Relaxed structures: Pm-3m AuZn(110) on I41/amd HfSiO4(101)

2 cells of AuZn(110) on 1 of HfSiO4(101), with [1-1-1] along [1-1-1]; the film is strained by +4.4% and −0.2% in the plane and −2.6% along its normal. The learned potential PET-MAD placed the film on the substrate, for up to three pairs of terminations. DFT then relaxed up to 6 Å on each side of the interface, with the rest of the substrate held and the rest of the film rigid, and the same atoms of each slab alone.

The interface (12 Au, 10 Hf, 40 O, 10 Si and 12 Zn atoms), relaxed in r2SCAN+rVV10:
84
Lattice="5.5123 0 0 1.6124 5.2712 0 0 0 48" pbc="T T F"
O 5.481 1.599 7.162
O 3.131 4.772 7.161
Hf 4.502 3.33 7.332
O 2.877 2.126 7.621
Si 0.278 0.205 7.902
O 6.062 4.485 7.979
Si 2.955 2.187 9.199
O 4.289 3.175 9.345
O 0.404 0.3 9.581
O 3.137 0.805 10.009
O 1.688 2.768 10.009
Hf 5.818 4.306 10.297
Hf 1.39 1.03 11.37
O 5.473 2.537 11.72
O 4.026 4.492 11.72
O 6.779 5.015 11.983
O 2.858 2.115 12.473
Si 4.162 3.079 12.493
O 1.097 0.812 13.616
Si 6.918 5.118 13.596
O 4.301 3.182 14.106
O 4.002 0.392 14.393
O 1.545 3.712 14.393
Hf 2.55 1.886 14.699
Hf 5.306 3.925 15.802
O 2.241 0.149 16.108
O 0.798 2.1 16.108
O 3.554 2.63 16.394
Si 0.937 0.693 16.904
O 6.758 5 16.885
Si 3.693 2.733 18.007
O 4.997 3.697 18.027
O 1.077 0.796 18.517
O 3.833 1.326 18.804
O 2.389 3.277 18.804
Hf 6.449 4.772 19.11
Hf 2.081 1.54 20.213
O 6.141 3.034 20.519
O 4.698 4.985 20.519
O 0.329 0.244 20.806
O 3.533 2.614 21.296
Si 4.837 3.579 21.316
Si 0.469 0.347 22.419
O 1.773 1.312 22.438
O 4.96 3.671 22.94
O 4.668 0.888 23.196
O 2.216 4.204 23.194
Hf 3.227 2.387 23.537
Hf 5.959 4.407 24.609
O 2.929 0.647 24.912
O 1.471 2.603 24.888
O 4.195 3.105 25.344
O 0.33 0.236 25.587
Si 1.642 1.22 25.707
O 5.733 4.203 26.859
Si 4.397 3.246 26.974
O 1.718 1.315 27.292
Hf 0.107 0.068 27.695
O 4.637 1.862 27.795
O 3.201 3.956 27.808
Zn 4.638 1.783 29.935
Zn 3.251 4.24 30.019
Au 1.85 1.699 30.096
Au 6.048 4.351 30.149
Zn 3.192 0.474 32.053
Au 4.177 3.061 32.173
Au 0.452 0.421 32.349
Zn 1.409 3.035 32.327
Au 2.358 1.635 34.337
Au 5.788 4.459 34.32
Zn 5.096 1.819 34.392
Zn 3.06 4.277 34.355
Au 0.516 0.411 36.504
Zn 3.273 0.411 36.504
Zn 1.323 3.047 36.504
Au 4.079 3.047 36.504
Au 2.297 1.728 38.626
Au 5.859 4.363 38.626
Zn 5.05 1.729 38.656
Zn 3.1 4.364 38.656
Au 0.513 0.409 40.766
Au 4.075 3.045 40.766
Zn 3.268 0.408 40.853
Zn 1.318 3.044 40.853

The strained slab of Pm-3m AuZn(110) alone (12 Au and 12 Zn atoms), relaxed in r2SCAN+rVV10:
24
Lattice="5.5123 0 0 1.6124 5.2712 0 0 0 24" pbc="T T F"
Zn 4.993 1.673 6.553
Au 2.231 1.814 6.639
Au 5.93 4.263 6.639
Zn 3.165 4.403 6.558
Zn 3.278 0.406 8.636
Au 0.522 0.413 8.808
Zn 1.335 3.047 8.822
Au 4.09 3.041 8.806
Au 2.359 1.668 10.881
Zn 5.113 1.764 10.937
Zn 3.073 4.332 10.933
Au 5.828 4.427 10.881
Au 0.539 0.419 13.064
Zn 3.295 0.419 13.064
Zn 1.346 3.055 13.064
Au 4.102 3.055 13.064
Au 2.319 1.736 15.186
Zn 5.073 1.737 15.216
Zn 3.123 4.372 15.216
Au 5.882 4.371 15.186
Au 0.536 0.417 17.326
Au 4.098 3.053 17.326
Zn 3.291 0.416 17.412
Zn 1.341 3.052 17.412
